Relaxed surfaces of Bi2Ir2O7 (Fd-3m)

Miller indices refer to the conventional cell with roughly a = 10.3 Å. A slab's termination, or an adsorbate's site, needn't be the most stable one. Unless it was free, the lattice is the bulk crystal's, which may come from another functional.

A (111) slab with Bi5IrO9 beyond the crystal's formula (11 Bi, 7 Ir and 30 O atoms), relaxed in r2SCAN:
48
Lattice="7.3069 0 0 -3.6534 6.3279 0 0 0 27.8836" pbc="T T F"
O 5.48 1.055 7.123
Bi 3.787 0.077 8.143
Bi 7.173 0.077 8.143
Bi 5.48 3.01 8.143
O -1.827 5.273 8.839
O 0.092 2.162 8.92
O 3.562 2.162 8.92
O 1.827 5.168 8.92
O 3.97 0.183 10.487
O 6.99 0.183 10.487
O 5.48 2.798 10.487
Ir -0.007 2.105 10.961
Ir 3.661 2.105 10.961
Bi -1.827 5.273 10.965
Ir 1.827 5.282 10.961
O 1.827 1.429 11.427
O 0.324 4.031 11.427
O 3.329 4.031 11.427
O -0.307 1.932 12.946
O 3.96 1.932 12.946
O 1.827 5.627 12.946
O -1.827 5.273 13.257
Bi 1.827 1.055 13.942
Ir 5.48 1.055 13.942
Bi 0 4.219 13.942
Bi 3.653 4.219 13.942
O 1.827 3.164 14.626
O 3.96 0.177 14.937
O 7 0.177 14.937
O 5.48 2.81 14.937
O 1.827 0.68 16.457
O -0.324 4.406 16.457
O 3.978 4.406 16.457
Ir 3.661 0.004 16.922
Ir 7.3 0.004 16.922
Bi 1.827 3.164 16.918
Ir 5.48 3.156 16.922
O -0.317 1.926 17.396
O 3.97 1.926 17.396
O 1.827 5.639 17.396
O 1.827 3.164 19.045
O -1.827 3.27 18.963
O -3.562 6.275 18.963
O -0.092 6.275 18.963
Bi -0.134 2.032 19.74
Bi 3.787 2.032 19.74
Bi 1.827 5.427 19.74
O 5.48 1.055 20.761

A (111) slab with OH added as an adsorbate (8 Bi, 1 H, 8 Ir and 29 O atoms), relaxed in r2SCAN with the first 22 atoms held:
46
Lattice="7.3069 0 0 -3.6534 6.3279 0 0 0 24.9006" pbc="T T F"
O 3.994 0.196 6.115
O 6.967 0.196 6.115
O 5.48 2.771 6.115
O 1.827 3.164 6.183
Bi 1.827 1.091 6.96
Ir 5.48 1.055 7.016
Bi 0.031 4.201 6.96
Bi 3.622 4.201 6.96
O -1.827 5.273 7.792
O -0.304 1.934 8.027
O 3.957 1.934 8.027
O 1.827 5.624 8.027
O 1.827 1.427 9.489
O 0.322 4.033 9.489
O 3.331 4.033 9.489
Ir 0 2.109 9.972
Ir 3.653 2.109 9.972
Bi -1.827 5.273 9.972
Ir 1.827 5.273 9.972
O 3.976 0.186 10.455
O 6.985 0.186 10.455
O 5.48 2.792 10.455
O 3.337 2.297 11.949
O 1.83 4.905 11.949
O 0.304 2.285 11.956
O -1.785 5.297 12.37
Ir 1.832 3.167 12.938
Bi 3.711 0.032 12.955
Bi 5.468 3.157 13.013
Bi 3.641 6.322 13.014
O 1.837 1.404 13.88
O 3.338 4.037 13.932
O 0.308 4.054 13.88
O 5.534 1.086 14.073
O -1.756 3.562 15.42
O -3.275 6.191 15.418
O -0.219 6.201 15.41
Ir 1.904 1.168 15.786
Ir 0.137 4.229 15.787
Ir 3.717 4.256 15.886
Bi 5.518 1.077 16.173
O 3.378 2.338 16.297
O 0.445 2.366 16.275
O 1.886 4.921 16.301
O 4.29 4.59 17.726
H 3.627 4.227 18.324

A (111) slab with H added as an adsorbate (8 Bi, 1 H, 8 Ir and 28 O atoms), relaxed in r2SCAN with the first 22 atoms held:
45
Lattice="7.3069 0 0 -3.6534 6.3279 0 0 0 24.9006" pbc="T T F"
O 0.356 2.315 6.099
O 3.297 2.315 6.099
O 1.827 4.862 6.099
Bi 5.48 1.055 6.307
Ir 1.827 1.125 6.598
Ir 0.061 4.183 6.598
Ir 3.592 4.183 6.598
O -1.827 3.489 7.005
O -3.372 6.165 7.005
O -0.282 6.165 7.005
O 5.48 1.055 8.414
O 1.827 1.381 8.514
O 0.283 4.055 8.514
O 3.371 4.055 8.514
Bi 0 0 9.446
Bi 3.653 0 9.446
Bi -1.827 3.164 9.446
Ir 1.827 3.164 9.446
O -1.827 5.273 10.192
O 0.322 2.295 10.455
O 3.331 2.295 10.455
O 1.827 4.901 10.455
O 3.989 0.193 11.963
O 6.988 0.188 11.966
O 5.488 2.79 11.964
Ir 0.014 2.115 12.423
Ir 1.832 5.281 12.447
Ir 3.669 2.102 12.461
Bi -1.798 5.264 12.509
O 0.327 4.033 12.942
O 1.834 1.435 12.965
O 3.323 4.027 12.993
O 3.989 1.886 14.4
O -0.274 1.954 14.382
O 1.839 5.662 14.393
O -1.88 5.256 14.67
Bi 1.747 1.106 15.436
Ir 5.543 1.088 15.377
Bi 3.491 4.285 15.422
Bi -0.104 4.036 15.498
O 7.044 0.193 16.294
O 5.556 2.793 16.344
O 1.74 3.136 16.293
O 4.074 0.25 16.502
H 4.267 0.433 17.43

A (111) slab (8 Bi, 8 Ir and 28 O atoms), relaxed in r2SCAN with the first 22 atoms held:
44
Lattice="7.3069 0 0 -3.6534 6.3279 0 0 0 24.9006" pbc="T T F"
O 0.356 2.315 6.099
O 3.297 2.315 6.099
O 1.827 4.862 6.099
Bi 5.48 1.055 6.307
Ir 1.827 1.125 6.598
Ir 0.061 4.183 6.598
Ir 3.592 4.183 6.598
O -1.827 3.489 7.005
O -3.372 6.165 7.005
O -0.282 6.165 7.005
O 5.48 1.055 8.414
O 1.827 1.381 8.514
O 0.283 4.055 8.514
O 3.371 4.055 8.514
Bi 0 0 9.446
Bi 3.653 0 9.446
Bi -1.827 3.164 9.446
Ir 1.827 3.164 9.446
O -1.827 5.273 10.192
O 0.322 2.295 10.455
O 3.331 2.295 10.455
O 1.827 4.901 10.455
O 3.982 0.194 11.962
O 6.976 0.187 11.961
O 5.484 2.784 11.962
Ir 0.003 2.111 12.437
Ir 3.65 2.112 12.438
Ir 1.828 5.271 12.437
Bi -1.826 5.27 12.53
O 1.831 1.433 12.948
O 0.326 4.026 12.947
O 3.324 4.034 12.947
O -0.343 1.949 14.381
O 3.963 1.897 14.382
O 1.861 5.651 14.38
O -1.833 5.27 14.68
Ir 5.478 1.055 15.409
Bi 2.091 1.103 15.495
Bi -0.097 3.962 15.501
Bi 3.478 4.43 15.504
O 1.822 3.161 16.265
O 6.912 0.173 16.361
O 3.998 0.259 16.359
O 5.531 2.737 16.362

A (211) slab (20 Bi, 20 Ir and 70 O atoms), relaxed in r2SCAN with the first 40 atoms held:
110
Lattice="7.3069 0 0 0 17.8981 0 0 0 25.0066" pbc="T T F"
O 3.976 1.009 10.58
O 6.985 1.009 10.58
O 3.976 14.432 10.58
O 6.985 14.432 10.58
O 1.827 2.5 11.077
O 1.827 6.975 11.077
Bi 1.827 0 11.449
Ir 5.48 0 11.449
O 5.48 6.712 11.449
Ir 1.827 8.949 11.449
Bi 5.48 8.949 11.449
O 5.48 11.186 11.449
O 1.827 10.923 11.821
O 1.827 15.398 11.821
O 3.976 3.466 12.317
O 6.985 3.466 12.317
O 3.976 16.889 12.317
O 6.985 16.889 12.317
Bi 0 5.966 12.503
Bi 3.653 5.966 12.503
Ir 0 14.915 12.503
Ir 3.653 14.915 12.503
O 0.322 8.466 12.689
O 3.331 8.466 12.689
O 0.322 12.941 12.689
O 3.331 12.941 12.689
O 5.48 1.009 13.186
O 5.48 14.432 13.186
O 1.827 0.746 13.558
Bi 1.827 2.983 13.558
Ir 5.48 2.983 13.558
O 1.827 5.22 13.558
Ir 1.827 11.932 13.558
Bi 5.48 11.932 13.558
O 5.48 4.957 13.93
O 5.48 9.432 13.93
O 0.322 10.923 14.427
O 3.331 10.923 14.427
O 0.322 15.398 14.427
O 3.331 15.398 14.427
O 5.48 0.006 6.897
Bi 1.827 11.276 7.19
O 1.827 4.981 7.573
O 1.827 9.088 7.719
Ir 1.827 3.224 7.923
Bi 3.818 17.687 8.108
Bi 7.142 17.687 8.108
O 3.715 10.78 8.166
O 7.245 10.78 8.166
O 3.929 15.472 8.216
O 7.031 15.472 8.216
O 0.275 2.475 8.526
O 3.379 2.475 8.526
O 0.278 6.91 8.547
O 3.376 6.91 8.547
Ir 0.05 8.798 8.515
Ir 3.604 8.798 8.515
O 1.827 12.651 8.821
O 5.48 12.971 9.081
O 5.48 8.444 9.175
Bi 5.48 5.753 9.331
Ir 1.827 5.968 9.317
Ir 5.48 14.94 9.371
Bi 1.827 14.978 9.398
O 1.827 17.1 9.422
O 5.48 16.974 9.652
O 5.48 3.544 9.909
Bi 3.721 12.008 10.144
Bi 7.239 12.008 10.144
O 0.295 4.96 10.232
O 3.359 4.96 10.232
O 0.286 9.422 10.3
O 3.367 9.422 10.3
Ir 3.668 2.961 10.44
Ir 7.292 2.961 10.44
Ir 0.003 8.979 14.573
Ir 3.65 8.979 14.573
Bi 3.739 17.783 14.552
Bi 7.221 17.783 14.552
O 3.963 2.459 14.754
O 6.997 2.459 14.754
O 3.966 7.006 14.763
O 6.994 7.006 14.763
O 1.827 8.42 15.184
O 1.827 12.763 15.364
Ir 5.48 6.05 15.62
O 5.48 12.543 15.638
Bi 1.827 5.863 15.717
Ir 1.827 14.722 15.707
Bi 5.48 14.857 15.694
O 5.48 17.094 15.686
O 1.827 3.455 15.939
O 3.94 4.936 16.125
O 7.021 4.936 16.125
O 3.726 9.506 16.505
O 7.234 9.506 16.505
O 1.827 16.483 16.493
Ir 3.752 3.061 16.609
Ir 7.209 3.061 16.609
Bi 0.051 11.853 16.766
Bi 3.602 11.853 16.766
O 0.297 14.19 16.78
O 3.356 14.19 16.78
Ir 1.827 0.295 17.082
O 5.48 6.932 17.143
O 5.48 2.877 17.324
Bi 1.827 8.932 17.421
O 0.444 1.428 17.473
O 3.209 1.428 17.473
O 1.827 10.989 17.879

A (100) slab (8 Bi, 8 Ir and 28 O atoms), relaxed in r2SCAN with the first 21 atoms held:
44
Lattice="7.3069 0 0 0 7.3069 0 0 0 26.0852" pbc="T T F"
O 3.976 1.505 11.105
O 6.985 1.505 11.105
O 1.827 3.653 11.105
O 3.976 5.802 11.105
O 6.985 5.802 11.105
O 1.827 0 11.561
Ir 0 0 12.397
Ir 3.653 0 12.397
Bi 0 3.653 12.397
Bi 3.653 3.653 12.397
O 5.48 0 13.233
O 0.322 1.505 13.688
O 3.331 1.505 13.688
O 5.48 3.653 13.688
O 0.322 5.802 13.688
O 3.331 5.802 13.688
O 1.827 3.653 14.144
Ir 1.827 1.827 14.98
Bi 5.48 1.827 14.98
Ir 1.827 5.48 14.98
Bi 5.48 5.48 14.98
Bi 6.968 7.166 7.516
O 1.655 7.253 8.304
O 6.941 5.259 8.522
O 7.048 1.827 8.598
O 3.993 4.922 8.717
O 5.381 7.272 9.065
Bi 1.663 1.683 9.705
Bi 2.094 5.493 9.671
Ir 5.483 5.424 9.842
Ir 5.52 1.732 9.914
O 5.535 3.61 10.672
O 2.007 0.01 15.804
O 3.37 2.099 16.146
O 3.357 5.097 16.218
O 0.322 5.241 16.25
O 5.168 0.017 16.35
O 0.357 2.057 16.278
O 5.535 3.59 16.593
Ir 0.188 3.66 17.22
Ir 3.632 3.515 17.403
Bi 3.459 0.122 17.544
O 1.882 3.749 18.038
O 4.029 2.012 18.506

A (211) slab (20 Bi, 20 Ir and 70 O atoms), relaxed in r2SCAN with the first 44 atoms held:
110
Lattice="7.3069 0 0 0 17.8981 0 0 0 25.8752" pbc="T T F"
O 1.827 3.466 10.952
O 1.827 16.889 10.952
O 3.976 4.957 11.449
O 6.985 4.957 11.449
O 3.976 9.432 11.449
O 6.985 9.432 11.449
Ir 0 2.983 11.635
Ir 3.653 2.983 11.635
Bi 0 11.932 11.635
Bi 3.653 11.932 11.635
O 0.322 1.009 11.821
O 3.331 1.009 11.821
O 0.322 14.432 11.821
O 3.331 14.432 11.821
O 5.48 2.5 12.317
O 5.48 6.975 12.317
Ir 1.827 0 12.689
Bi 5.48 0 12.689
O 1.827 6.712 12.689
Bi 1.827 8.949 12.689
Ir 5.48 8.949 12.689
O 1.827 11.186 12.689
O 5.48 10.923 13.061
O 5.48 15.398 13.061
O 0.322 3.466 13.558
O 3.331 3.466 13.558
O 0.322 16.889 13.558
O 3.331 16.889 13.558
Bi 0 5.966 13.744
Bi 3.653 5.966 13.744
Ir 0 14.915 13.744
Ir 3.653 14.915 13.744
O 3.976 8.466 13.93
O 6.985 8.466 13.93
O 3.976 12.941 13.93
O 6.985 12.941 13.93
O 1.827 1.009 14.427
O 1.827 14.432 14.427
O 5.48 0.746 14.799
Ir 1.827 2.983 14.799
Bi 5.48 2.983 14.799
O 5.48 5.22 14.799
Bi 1.827 11.932 14.799
Ir 5.48 11.932 14.799
O 6.889 3.376 7.281
O 4.005 3.205 7.362
Bi 6.854 5.483 7.435
O 2.924 9.814 8.024
O 5.476 0.903 8.273
O 1.465 5.33 8.266
O 1.855 0.772 8.398
Bi 2.052 2.978 8.376
Bi 4.994 11.643 8.377
Ir 5.438 2.808 8.55
O 5.369 9.533 8.949
O 5.534 4.818 8.963
Ir 2.433 11.325 9.177
O 0.295 15.487 9.446
O 3.339 15.456 9.421
Bi 0.051 0.058 9.509
O 0.413 10.838 9.465
Bi 3.595 17.823 9.501
O 6.84 6.988 9.608
Ir 3.512 8.932 9.587
Ir 7.178 8.96 9.624
O 3.935 2.421 9.773
O 6.941 2.47 9.776
O 3.943 7.034 9.882
O 1.698 8.345 10.185
O 1.807 12.947 10.2
O 5.534 12.539 10.273
Bi 1.775 5.964 10.359
Ir 5.449 5.965 10.605
Bi 5.547 14.925 10.629
Ir 1.829 14.97 10.554
O 5.492 17.105 10.587
O 1.829 4.98 15.092
O 1.82 9.429 15.071
O 3.992 10.896 15.605
O 6.93 15.318 15.631
O 3.963 15.381 15.629
Ir 3.714 8.997 15.737
O 6.944 10.901 15.688
Ir 7.243 8.962 15.753
O 0.29 2.549 15.94
O 3.365 2.578 15.947
O 0.261 6.955 15.947
O 3.38 6.979 15.966
Bi 3.706 0.002 16.226
Bi 7.275 17.828 16.23
O 5.478 8.524 16.467
O 5.555 12.96 16.479
Ir 1.825 5.92 16.777
Ir 5.459 14.934 16.851
Bi 5.478 5.998 16.953
O 1.52 12.507 17.012
Bi 2.062 14.816 16.965
O 1.859 16.994 17.089
O 5.485 3.543 17.164
O 5.469 16.836 17.195
O 0.313 5.005 17.634
O 3.343 5.014 17.634
Ir 0.104 3.031 17.785
Ir 3.561 3.049 17.791
Bi 6.98 12.289 17.921
O 4.02 1.242 18.002
O 6.961 1.219 17.98
O 4.018 14.567 18.025
O 6.923 14.399 18.106
O 1.828 2.899 18.465
